Relaxed structures from a DFT study of gaseous SeCl(NMe2); name: chloro(dimethylamido)selenium

They can include metastable forms and fragments. An ion may have rearranged or come apart. Learned potentials proposed many of the starting structures.

The neutral form of SeCl(NMe2) (2 C, 1 Cl, 6 H, 1 N and 1 Se atoms, singlet), relaxed in ωB97X-D3(BJ):
11
pbc="F F F"
Se -1.022 -1.799 -0.052
Cl -0.398 -1.919 -2.164
C 1.147 -0.214 0.588
N -0.306 -0.259 0.478
C -0.884 0.959 -0.078
H 1.506 -1.121 1.071
H 1.432 0.651 1.194
H 1.623 -0.124 -0.398
H -0.549 1.13 -1.109
H -1.971 0.887 -0.067
H -0.577 1.81 0.536

The cation of SeCl(NMe2) (2 C, 1 Cl, 6 H, 1 N and 1 Se atoms, charge +1, doublet), relaxed in ωB97X-D3(BJ):
11
pbc="F F F"
Se -0.695 -1.91 0.263
Cl -2.628 -1.607 -0.48
C 1.408 -0.174 0.471
N -0.004 -0.283 0.104
C -0.713 0.88 -0.414
H 1.786 -1.132 0.833
H 1.512 0.574 1.26
H 1.982 0.131 -0.407
H -0.916 0.752 -1.481
H -1.655 1.019 0.117
H -0.075 1.75 -0.265

The anion of SeCl(NMe2) (2 C, 1 Cl, 6 H, 1 N and 1 Se atoms, charge -1, doublet), relaxed in ωB97X-D3(BJ):
11
pbc="F F F"
Se -2.226 -1.251 -0.632
Cl 3.134 0.369 0.698
C 0.112 0.231 -1.212
N -0.716 -0.416 -0.206
C -0.378 -0.104 1.175
H -0.037 -0.263 -2.171
H 1.161 0.186 -0.896
H -0.172 1.287 -1.306
H 0.712 -0.121 1.29
H -0.86 -0.824 1.834
H -0.732 0.905 1.427
